Relaxed surfaces of MnTi2O6 (P42/mnm)

Miller indices refer to the conventional cell with roughly a = 4.5 Å, c = 8.8 Å. A slab's termination, or an adsorbate's site, needn't be the most stable one. Unless it was free, the lattice is the bulk crystal's, which may come from another functional.

A (110) slab (12 Mn, 72 O and 24 Ti atoms), relaxed in r2SCAN+U:
108
Lattice="8.8162 0 0 0 12.8209 0 0 0 23.6864" pbc="T T F"
O 1.355 3.196 6.143
O 4.424 3.205 6.146
O 7.453 3.203 6.123
O 1.349 9.606 6.14
O 7.448 9.614 6.135
O 4.414 9.616 6.155
Mn 4.4 0.005 7.248
O 0.009 1.24 7.213
O 2.898 1.221 7.166
O 5.893 1.2 7.18
Ti 5.984 3.209 7.166
O 0.007 5.17 7.209
O 2.899 5.193 7.155
O 5.893 5.213 7.178
Mn 4.399 6.415 7.247
O 2.899 7.631 7.17
O 5.891 7.61 7.185
O 0.008 7.651 7.216
Ti 5.968 9.619 7.158
O 0.007 11.58 7.211
O 2.9 11.604 7.16
O 5.893 11.624 7.183
Ti 3.086 3.207 7.331
Mn 8.811 3.204 7.325
Mn 0.004 9.615 7.332
Ti 3.07 9.617 7.358
Ti 7.324 0.002 7.522
Ti 1.472 6.407 7.535
Ti 7.323 6.412 7.522
Ti 1.473 12.816 7.535
O 1.424 3.21 8.639
O 7.41 3.206 8.591
O 1.424 9.62 8.633
O 7.406 9.617 8.608
O 4.395 3.208 8.686
O 4.4 9.619 8.69
O 4.39 -0.001 9.334
O 4.389 6.408 9.334
O 7.386 6.408 9.349
O 7.387 12.818 9.349
O 1.417 6.405 9.359
O 1.417 12.819 9.359
Ti 1.477 3.203 10.54
Ti 5.78 0.008 10.582
Mn 8.806 -0.001 10.593
O 8.807 1.884 10.591
O 2.963 1.958 10.604
O 5.837 1.957 10.577
Mn 4.398 3.206 10.592
Ti 7.33 3.206 10.646
O 2.963 4.451 10.608
O 5.838 4.452 10.58
O 8.807 4.524 10.594
Ti 3.019 6.413 10.605
Ti 5.779 6.406 10.581
Mn 8.805 6.409 10.593
O 8.8 8.294 10.592
O 2.967 8.366 10.597
O 5.84 8.37 10.587
Ti 1.471 9.614 10.595
Mn 4.403 9.616 10.594
Ti 7.323 9.616 10.593
O 2.967 10.864 10.6
O 5.841 10.86 10.59
O 8.8 10.936 10.595
Ti 3.019 12.816 10.604
O 1.411 0.001 11.835
O 7.381 0 11.83
O 1.409 6.408 11.835
O 7.38 6.411 11.83
O 4.408 0.001 11.853
O 4.408 6.41 11.852
O 4.404 3.204 12.498
O 7.377 3.202 12.546
O 4.403 9.614 12.498
O 1.392 3.204 12.593
O 1.419 9.614 12.554
O 7.399 9.613 12.578
Ti 1.474 0 13.659
Ti 1.468 6.402 13.66
Ti 7.32 6.414 13.656
Ti 7.326 12.816 13.656
Ti 3.065 9.616 13.826
Mn 4.402 0.004 13.938
Ti 5.716 3.207 13.851
Mn 8.808 3.202 13.859
Mn 4.395 6.414 13.939
Mn 8.812 9.614 13.855
O 2.909 1.192 14.011
O 5.905 1.225 14.022
O 8.797 1.238 13.973
Ti 2.82 3.205 14.019
O 2.908 5.217 14.009
O 5.902 5.186 14.023
O 8.792 5.168 13.976
O 2.89 7.634 14.015
O 5.885 7.603 14.011
O 8.814 7.649 13.972
Ti 5.959 9.617 14.031
O 0 11.578 13.974
O 2.894 11.596 14.017
O 5.888 11.629 14.01
O 4.376 3.204 15.039
O 7.447 3.196 15.04
O 1.344 9.605 15.046
O 4.407 9.615 15.033
O 1.35 3.203 15.061
O 7.441 9.614 15.052

A (110) slab with H added as an adsorbate (1 H, 12 Mn, 72 O and 24 Ti atoms, net moment 1 μB), relaxed in r2SCAN+U with the first 36 atoms held:
109
Lattice="8.8162 0 0 0 12.8209 0 0 0 23.6864" pbc="T T F"
O 1.355 3.196 6.143
O 4.424 3.205 6.146
O 7.453 3.203 6.123
O 1.349 9.606 6.14
O 7.448 9.614 6.135
O 4.414 9.616 6.155
Mn 4.4 0.005 7.248
O 0.009 1.24 7.213
O 2.898 1.221 7.166
O 5.893 1.2 7.18
Ti 5.984 3.209 7.166
O 0.007 5.17 7.209
O 2.899 5.193 7.155
O 5.893 5.213 7.178
Mn 4.399 6.415 7.247
O 2.899 7.631 7.17
O 5.891 7.61 7.185
O 0.008 7.651 7.216
Ti 5.968 9.619 7.158
O 0.007 11.58 7.211
O 2.9 11.604 7.16
O 5.893 11.624 7.183
Ti 3.086 3.207 7.331
Mn 8.811 3.204 7.325
Mn 0.004 9.615 7.332
Ti 3.07 9.617 7.358
Ti 7.324 0.002 7.522
Ti 1.472 6.407 7.535
Ti 7.323 6.412 7.522
Ti 1.473 12.816 7.535
O 1.424 3.21 8.639
O 7.41 3.206 8.591
O 1.424 9.62 8.633
O 7.406 9.617 8.608
O 4.395 3.208 8.686
O 4.4 9.619 8.69
O 4.384 6.402 9.331
O 7.389 6.402 9.347
O 4.381 12.818 9.332
O 7.389 12.817 9.347
O 1.419 6.4 9.359
O 1.418 12.818 9.36
Ti 1.473 3.201 10.532
Ti 3.018 -0.001 10.613
O 8.805 1.886 10.594
O 2.963 1.955 10.605
O 5.839 1.957 10.577
Mn 4.4 3.201 10.599
O 2.964 4.447 10.618
O 5.837 4.447 10.588
O 8.807 4.519 10.603
Ti 3.019 6.405 10.608
Ti 5.779 6.412 10.573
Mn 8.807 6.409 10.593
O 8.809 8.291 10.588
O 2.96 8.367 10.602
O 5.835 8.365 10.574
Ti 1.472 9.612 10.562
Mn 4.399 9.613 10.596
Ti 7.324 9.614 10.63
O 2.96 10.859 10.614
O 5.835 10.861 10.583
O 8.81 10.935 10.597
Ti 5.777 12.817 10.57
Mn 8.807 12.819 10.592
Ti 7.325 3.204 10.654
O 1.406 0.004 11.839
O 7.378 0.003 11.822
O 1.41 6.413 11.832
O 4.411 6.418 11.845
O 7.379 6.409 11.822
O 4.413 12.818 11.848
O 4.408 3.185 12.514
O 4.405 9.604 12.5
O 7.375 9.607 12.546
O 1.411 3.187 12.595
O 7.373 3.2 12.573
O 1.385 9.604 12.59
Ti 7.321 6.382 13.647
Ti 7.316 12.816 13.644
Ti 1.472 6.406 13.659
Ti 1.468 12.816 13.665
Mn 0.02 3.199 13.837
Ti 5.724 3.195 13.874
O 8.804 5.159 13.948
Mn 4.396 6.415 13.927
Ti 5.716 9.604 13.852
Mn 8.794 9.602 13.858
Mn 4.393 12.805 13.935
O 2.904 1.187 14.022
O 5.881 1.195 14.026
O 8.789 1.235 13.991
Ti 2.83 3.199 14.024
O 2.907 5.205 14.001
O 5.871 5.196 13.979
O 2.903 7.606 14.006
O 5.906 7.623 14.027
O 8.786 7.64 13.971
Ti 2.814 9.609 14.026
O 2.896 11.609 13.995
O 5.902 11.589 14.02
O 8.784 11.574 13.974
O 4.374 9.611 15.042
O 7.445 9.597 15.043
O 1.352 3.195 15.068
O 4.383 3.198 15.06
O 7.387 3.248 15.098
O 1.342 9.606 15.064
H 7.535 2.695 15.87

A (110) slab with H added as an adsorbate (1 H, 12 Mn, 72 O and 24 Ti atoms, net moment 1 μB), relaxed in r2SCAN+U with the first 36 atoms held:
109
Lattice="8.8162 0 0 0 12.8209 0 0 0 23.6864" pbc="T T F"
O 1.355 3.196 6.143
O 4.424 3.205 6.146
O 7.453 3.203 6.123
O 1.349 9.606 6.14
O 7.448 9.614 6.135
O 4.414 9.616 6.155
Mn 4.4 0.005 7.248
O 0.009 1.24 7.213
O 2.898 1.221 7.166
O 5.893 1.2 7.18
Ti 5.984 3.209 7.166
O 0.007 5.17 7.209
O 2.899 5.193 7.155
O 5.893 5.213 7.178
Mn 4.399 6.415 7.247
O 2.899 7.631 7.17
O 5.891 7.61 7.185
O 0.008 7.651 7.216
Ti 5.968 9.619 7.158
O 0.007 11.58 7.211
O 2.9 11.604 7.16
O 5.893 11.624 7.183
Ti 3.086 3.207 7.331
Mn 8.811 3.204 7.325
Mn 0.004 9.615 7.332
Ti 3.07 9.617 7.358
Ti 7.324 0.002 7.522
Ti 1.472 6.407 7.535
Ti 7.323 6.412 7.522
Ti 1.473 12.816 7.535
O 1.424 3.21 8.639
O 7.41 3.206 8.591
O 1.424 9.62 8.633
O 7.406 9.617 8.608
O 4.395 3.208 8.686
O 4.4 9.619 8.69
O 4.39 -0.001 9.332
O 4.387 6.413 9.33
O 7.388 6.412 9.347
O 7.388 12.817 9.349
O 1.417 6.41 9.358
O 1.418 12.819 9.358
Ti 1.474 3.205 10.539
Ti 3.021 0 10.6
Ti 5.782 0.01 10.581
Mn 8.807 0.001 10.592
O 8.807 1.884 10.592
O 2.963 1.959 10.605
O 5.837 1.959 10.576
Mn 4.398 3.207 10.591
Ti 7.328 3.209 10.65
O 2.962 4.452 10.606
O 5.836 4.452 10.572
O 8.808 4.526 10.591
Ti 3.02 6.411 10.605
Ti 5.78 6.407 10.575
Mn 8.806 6.409 10.593
O 8.799 8.298 10.599
O 2.966 8.37 10.606
O 5.838 8.373 10.592
Ti 1.471 9.613 10.597
Mn 4.4 9.619 10.601
Ti 7.32 9.618 10.584
O 2.964 10.864 10.607
O 5.839 10.862 10.589
O 8.803 10.934 10.598
O 1.411 0.001 11.83
O 4.411 0.007 11.849
O 1.409 6.411 11.831
O 4.413 6.402 11.844
O 7.378 6.406 11.822
O 7.383 12.819 11.828
O 4.406 3.209 12.498
O 7.378 3.21 12.544
O 4.4 9.628 12.514
O 1.392 3.207 12.594
O 1.418 9.61 12.582
O 7.379 9.626 12.58
Ti 7.324 6.412 13.649
Ti 1.479 0.006 13.651
Ti 1.474 6.434 13.657
Ti 7.328 12.817 13.655
Ti 3.054 9.625 13.844
Mn 8.779 9.617 13.832
Mn 4.405 0.016 13.93
Ti 5.715 3.21 13.853
Mn 8.808 3.212 13.864
Mn 4.4 6.405 13.929
O 8.798 7.656 13.948
O 2.907 1.204 14.007
O 5.912 1.232 14.017
O 8.8 1.242 13.971
Ti 2.816 3.217 14.02
O 2.899 5.219 14.012
O 5.906 5.184 14.027
O 8.798 5.175 13.975
O 2.922 7.626 13.971
O 5.888 7.605 14.007
Ti 5.946 9.617 14.037
O -0.001 11.583 13.985
O 2.915 11.617 14.007
O 5.887 11.635 14.019
O 4.375 3.208 15.041
O 7.451 3.195 15.04
O 1.347 3.205 15.068
O 1.399 9.568 15.096
O 4.399 9.619 15.052
O 7.435 9.624 15.06
H 1.239 10.093 15.885

A (110) slab with H added as an adsorbate (1 H, 12 Mn, 72 O and 24 Ti atoms, net moment 1 μB), relaxed in r2SCAN+U with the first 36 atoms held:
109
Lattice="8.8162 0 0 0 12.8209 0 0 0 23.6864" pbc="T T F"
O 1.355 3.196 6.143
O 4.424 3.205 6.146
O 7.453 3.203 6.123
O 1.349 9.606 6.14
O 7.448 9.614 6.135
O 4.414 9.616 6.155
Mn 4.4 0.005 7.248
O 0.009 1.24 7.213
O 2.898 1.221 7.166
O 5.893 1.2 7.18
Ti 5.984 3.209 7.166
O 0.007 5.17 7.209
O 2.899 5.193 7.155
O 5.893 5.213 7.178
Mn 4.399 6.415 7.247
O 2.899 7.631 7.17
O 5.891 7.61 7.185
O 0.008 7.651 7.216
Ti 5.968 9.619 7.158
O 0.007 11.58 7.211
O 2.9 11.604 7.16
O 5.893 11.624 7.183
Ti 3.086 3.207 7.331
Mn 8.811 3.204 7.325
Mn 0.004 9.615 7.332
Ti 3.07 9.617 7.358
Ti 7.324 0.002 7.522
Ti 1.472 6.407 7.535
Ti 7.323 6.412 7.522
Ti 1.473 12.816 7.535
O 1.424 3.21 8.639
O 7.41 3.206 8.591
O 1.424 9.62 8.633
O 7.406 9.617 8.608
O 4.395 3.208 8.686
O 4.4 9.619 8.69
O 4.398 -0.001 9.33
O 4.395 6.405 9.329
O 7.385 6.404 9.347
O 7.385 12.819 9.349
O 1.415 6.401 9.357
O 1.415 12.819 9.356
Ti 5.782 0 10.588
O 8.799 1.887 10.593
O 2.967 1.956 10.597
O 5.842 1.959 10.583
Ti 1.477 3.203 10.569
Mn 4.401 3.203 10.595
Ti 7.329 3.205 10.602
O 5.842 4.446 10.591
O 2.969 4.45 10.606
O 8.795 4.521 10.599
Ti 3.02 6.41 10.595
Ti 5.78 6.411 10.583
Mn 8.804 6.41 10.592
O 8.801 8.293 10.586
O 2.968 8.365 10.59
O 5.842 8.37 10.585
Ti 1.475 9.612 10.596
Mn 4.402 9.615 10.593
Ti 7.327 9.615 10.595
O 2.969 10.863 10.596
O 5.843 10.859 10.594
O 8.8 10.936 10.593
Ti 3.021 12.816 10.591
Mn 8.804 12.819 10.591
O 1.413 0.002 11.824
O 7.384 0.003 11.831
O 1.412 6.408 11.825
O 4.406 6.417 11.844
O 7.38 6.416 11.825
O 4.404 12.818 11.846
O 4.401 3.189 12.51
O 4.402 9.608 12.497
O 1.421 3.205 12.582
O 7.385 3.19 12.575
O 1.422 9.612 12.551
O 7.408 9.607 12.576
Ti 1.472 6.378 13.649
Ti 1.476 12.815 13.645
Ti 7.324 0 13.659
Ti 7.322 6.416 13.653
Ti 3.05 3.195 13.834
Mn 8.786 3.201 13.831
Ti 3.069 9.604 13.832
O 8.801 5.165 13.946
Mn 4.4 6.418 13.924
Mn 0.005 9.607 13.854
Mn 4.404 12.807 13.931
O 0.005 1.238 13.983
O 2.915 1.197 14.013
O 5.891 1.191 14.015
Ti 5.944 3.206 14.039
O 2.925 5.198 13.971
O 5.891 5.209 13.998
O 0.01 7.645 13.968
O 2.888 7.625 14.022
O 5.891 7.61 14.006
Ti 5.967 9.614 14.03
O 0.008 11.576 13.972
O 2.894 11.591 14.018
O 5.9 11.614 13.999
O 4.395 3.201 15.047
O 1.349 9.603 15.045
O 4.413 9.613 15.034
O 7.434 3.196 15.056
O 1.401 3.254 15.094
O 7.449 9.609 15.052
H 1.242 2.732 15.886

A (110) slab with H added as an adsorbate (1 H, 12 Mn, 72 O and 24 Ti atoms, net moment 1 μB), relaxed in r2SCAN+U with the first 36 atoms held:
109
Lattice="8.8162 0 0 0 12.8209 0 0 0 23.6864" pbc="T T F"
O 1.355 3.196 6.143
O 4.424 3.205 6.146
O 7.453 3.203 6.123
O 1.349 9.606 6.14
O 7.448 9.614 6.135
O 4.414 9.616 6.155
Mn 4.4 0.005 7.248
O 0.009 1.24 7.213
O 2.898 1.221 7.166
O 5.893 1.2 7.18
Ti 5.984 3.209 7.166
O 0.007 5.17 7.209
O 2.899 5.193 7.155
O 5.893 5.213 7.178
Mn 4.399 6.415 7.247
O 2.899 7.631 7.17
O 5.891 7.61 7.185
O 0.008 7.651 7.216
Ti 5.968 9.619 7.158
O 0.007 11.58 7.211
O 2.9 11.604 7.16
O 5.893 11.624 7.183
Ti 3.086 3.207 7.331
Mn 8.811 3.204 7.325
Mn 0.004 9.615 7.332
Ti 3.07 9.617 7.358
Ti 7.324 0.002 7.522
Ti 1.472 6.407 7.535
Ti 7.323 6.412 7.522
Ti 1.473 12.816 7.535
O 1.424 3.21 8.639
O 7.41 3.206 8.591
O 1.424 9.62 8.633
O 7.406 9.617 8.608
O 4.395 3.208 8.686
O 4.4 9.619 8.69
O 4.389 6.406 9.329
O 7.387 6.402 9.348
O 4.386 12.817 9.331
O 7.388 12.819 9.348
O 1.418 0 9.359
O 1.417 6.399 9.358
Ti 1.479 3.203 10.532
Ti 5.779 0.002 10.573
Mn 8.807 -0.001 10.592
O 8.805 1.886 10.596
O 2.964 1.956 10.603
O 5.839 1.957 10.579
Mn 4.401 3.202 10.6
O 2.964 4.448 10.614
O 5.838 4.448 10.588
O 8.807 4.52 10.604
Ti 3.019 6.409 10.601
Ti 5.78 6.407 10.576
Mn 8.806 6.409 10.594
O 8.804 8.292 10.582
O 2.963 8.368 10.597
O 5.835 8.369 10.583
Ti 1.464 9.613 10.581
Mn 4.399 9.614 10.582
Ti 7.328 9.615 10.623
O 2.964 10.859 10.609
O 5.834 10.859 10.589
O 8.806 10.937 10.588
Ti 3.018 12.818 10.607
Ti 7.331 3.205 10.655
O 1.406 0 11.836
O 4.41 0.005 11.844
O 1.41 6.419 11.831
O 4.407 6.411 11.84
O 7.382 6.416 11.826
O 7.382 12.819 11.824
O 4.407 3.19 12.516
O 4.399 9.604 12.504
O 1.416 3.19 12.592
O 7.375 3.201 12.57
O 1.386 9.606 12.569
O 7.4 9.612 12.557
Ti 7.321 12.814 13.647
Ti 1.469 6.414 13.658
Ti 7.323 6.393 13.653
Ti 1.468 12.817 13.663
Mn 0.023 3.204 13.831
Ti 5.727 3.198 13.876
O 8.808 5.156 13.931
Mn 4.397 6.406 13.918
Ti 2.95 9.609 13.866
Ti 5.836 9.605 13.887
Mn 4.396 12.812 13.924
O 2.902 1.186 14.031
O 5.89 1.199 14.026
O 8.793 1.241 13.975
Ti 2.829 3.203 14.026
O 2.901 5.21 14.016
O 5.882 5.193 13.984
O 2.911 7.622 13.984
O 5.89 7.612 13.993
O 8.802 7.63 14.017
Mn 8.813 9.612 14.007
O 2.908 11.6 13.968
O 5.885 11.603 13.983
O 8.801 11.588 14.018
O 1.354 9.615 15.006
O 4.395 9.614 14.999
O 7.44 9.607 14.994
O 1.351 3.196 15.068
O 4.385 3.198 15.06
O 7.395 3.252 15.096
H 7.551 2.709 15.874

A (110) slab with H added as an adsorbate (1 H, 12 Mn, 72 O and 24 Ti atoms, net moment 1 μB), relaxed in r2SCAN+U with the first 36 atoms held:
109
Lattice="8.8162 0 0 0 12.8209 0 0 0 23.6864" pbc="T T F"
O 1.355 3.196 6.143
O 4.424 3.205 6.146
O 7.453 3.203 6.123
O 1.349 9.606 6.14
O 7.448 9.614 6.135
O 4.414 9.616 6.155
Mn 4.4 0.005 7.248
O 0.009 1.24 7.213
O 2.898 1.221 7.166
O 5.893 1.2 7.18
Ti 5.984 3.209 7.166
O 0.007 5.17 7.209
O 2.899 5.193 7.155
O 5.893 5.213 7.178
Mn 4.399 6.415 7.247
O 2.899 7.631 7.17
O 5.891 7.61 7.185
O 0.008 7.651 7.216
Ti 5.968 9.619 7.158
O 0.007 11.58 7.211
O 2.9 11.604 7.16
O 5.893 11.624 7.183
Ti 3.086 3.207 7.331
Mn 8.811 3.204 7.325
Mn 0.004 9.615 7.332
Ti 3.07 9.617 7.358
Ti 7.324 0.002 7.522
Ti 1.472 6.407 7.535
Ti 7.323 6.412 7.522
Ti 1.473 12.816 7.535
O 1.424 3.21 8.639
O 7.41 3.206 8.591
O 1.424 9.62 8.633
O 7.406 9.617 8.608
O 4.395 3.208 8.686
O 4.4 9.619 8.69
O 4.386 0.003 9.328
O 7.388 0.002 9.347
O 1.417 0.004 9.359
O 1.425 6.396 9.369
O 4.389 6.397 9.365
O 7.379 6.398 9.358
Ti 1.478 3.198 10.535
Ti 5.824 6.418 10.548
O 8.804 1.893 10.595
O 2.964 1.963 10.598
O 5.841 1.965 10.574
Mn 4.401 3.204 10.597
O 2.967 4.462 10.621
O 5.835 4.462 10.596
O 8.807 4.524 10.603
Ti 2.974 6.422 10.571
Mn 8.806 6.414 10.609
O 2.969 8.341 10.604
O 5.832 8.341 10.588
O 8.805 8.277 10.581
Ti 1.472 9.624 10.609
Mn 4.4 9.612 10.642
Ti 7.318 9.623 10.639
O 2.967 10.863 10.605
O 5.834 10.862 10.584
O 8.806 10.938 10.59
Ti 3.018 12.81 10.604
Ti 5.777 12.813 10.572
Mn 8.806 12.818 10.593
Ti 7.33 3.199 10.655
O 1.407 0.007 11.834
O 4.409 0.012 11.84
O 7.381 0.005 11.823
O 1.407 6.41 11.838
O 7.383 6.407 11.832
O 4.406 6.401 11.923
O 4.406 3.173 12.507
O 1.417 9.603 12.534
O 4.405 9.616 12.494
O 7.376 9.606 12.526
O 1.413 3.188 12.589
O 7.379 3.202 12.571
Ti 7.324 12.803 13.648
Ti 1.466 6.417 13.659
Mn 4.397 6.397 13.706
Ti 7.328 6.392 13.654
Ti 1.465 12.807 13.662
Mn 0.025 3.195 13.832
Mn 4.395 0.002 13.923
Ti 5.724 3.173 13.865
O 2.955 5.209 13.942
O 5.83 5.195 13.918
O 8.809 5.16 13.93
O 2.972 7.578 13.935
O 5.827 7.568 13.947
Mn 8.805 9.603 13.868
O 2.9 1.199 14.021
O 5.891 1.209 14.022
O 8.794 1.248 13.99
Ti 2.838 3.181 14.017
O 8.798 7.619 13.951
Ti 2.907 9.628 13.969
Ti 5.869 9.622 13.979
O 2.907 11.624 13.985
O 5.882 11.626 13.991
O 8.799 11.582 13.971
O 1.398 9.567 14.999
O 4.391 9.607 15.045
O 7.389 9.57 14.995
O 1.363 3.229 15.061
O 4.388 3.201 15.054
O 7.382 3.28 15.087
H 7.52 2.764 15.886

A (110) slab with H added as an adsorbate (1 H, 12 Mn, 72 O and 24 Ti atoms, net moment 1 μB), relaxed in r2SCAN+U with the first 36 atoms held:
109
Lattice="8.8162 0 0 0 12.8209 0 0 0 23.6864" pbc="T T F"
O 1.355 3.196 6.143
O 4.424 3.205 6.146
O 7.453 3.203 6.123
O 1.349 9.606 6.14
O 7.448 9.614 6.135
O 4.414 9.616 6.155
Mn 4.4 0.005 7.248
O 0.009 1.24 7.213
O 2.898 1.221 7.166
O 5.893 1.2 7.18
Ti 5.984 3.209 7.166
O 0.007 5.17 7.209
O 2.899 5.193 7.155
O 5.893 5.213 7.178
Mn 4.399 6.415 7.247
O 2.899 7.631 7.17
O 5.891 7.61 7.185
O 0.008 7.651 7.216
Ti 5.968 9.619 7.158
O 0.007 11.58 7.211
O 2.9 11.604 7.16
O 5.893 11.624 7.183
Ti 3.086 3.207 7.331
Mn 8.811 3.204 7.325
Mn 0.004 9.615 7.332
Ti 3.07 9.617 7.358
Ti 7.324 0.002 7.522
Ti 1.472 6.407 7.535
Ti 7.323 6.412 7.522
Ti 1.473 12.816 7.535
O 1.424 3.21 8.639
O 7.41 3.206 8.591
O 1.424 9.62 8.633
O 7.406 9.617 8.608
O 4.395 3.208 8.686
O 4.4 9.619 8.69
O 4.381 6.409 9.332
O 7.389 6.408 9.347
O 4.385 12.814 9.331
O 7.389 12.813 9.347
O 1.418 6.407 9.36
O 1.419 12.813 9.358
Ti 1.472 3.201 10.539
Ti 5.779 0.003 10.573
Mn 8.807 -0.001 10.593
O 8.806 1.882 10.586
O 2.961 1.957 10.601
O 5.836 1.956 10.569
Mn 4.398 3.203 10.592
Ti 7.325 3.204 10.646
O 2.961 4.449 10.612
O 5.836 4.45 10.576
O 8.807 4.524 10.594
Ti 3.017 6.406 10.613
Ti 5.777 6.407 10.57
Mn 8.807 6.408 10.592
O 8.808 8.296 10.596
O 2.962 8.366 10.605
O 5.838 8.366 10.583
Ti 1.472 9.612 10.555
Mn 4.4 9.612 10.603
Ti 7.323 9.616 10.634
O 2.963 10.857 10.616
O 5.836 10.859 10.593
O 8.81 10.93 10.604
Ti 3.018 12.82 10.607
O 1.411 0.004 11.832
O 4.411 0.009 11.846
O 7.379 0.001 11.822
O 1.406 6.412 11.838
O 4.413 6.404 11.848
O 7.378 6.41 11.822
O 4.406 3.196 12.497
O 7.373 3.197 12.544
O 4.406 9.598 12.515
O 1.386 3.195 12.592
O 1.411 9.599 12.592
O 7.374 9.612 12.575
Ti 7.318 6.406 13.643
Ti 7.322 12.793 13.647
Ti 1.469 6.404 13.665
Ti 1.472 12.818 13.659
Mn 0.018 9.61 13.836
Mn 4.397 0.005 13.926
Ti 5.713 3.194 13.855
Mn 8.8 3.193 13.859
Mn 4.394 6.394 13.933
Ti 5.729 9.606 13.866
O 8.804 11.57 13.947
O 2.904 1.196 14.006
O 5.908 1.214 14.028
O 8.787 1.23 13.973
Ti 2.811 3.199 14.019
O 2.898 5.2 13.999
O 5.904 5.178 14.025
O 8.785 5.163 13.974
O 2.905 7.598 14.018
O 5.881 7.605 14.02
O 8.79 7.645 13.989
Ti 2.834 9.61 14.031
O 2.907 11.615 14.001
O 5.872 11.606 13.978
O 4.371 3.199 15.04
O 7.441 3.19 15.042
O 1.342 3.196 15.063
O 1.353 9.605 15.067
O 4.388 9.608 15.058
O 7.389 9.659 15.099
H 7.538 9.115 15.877
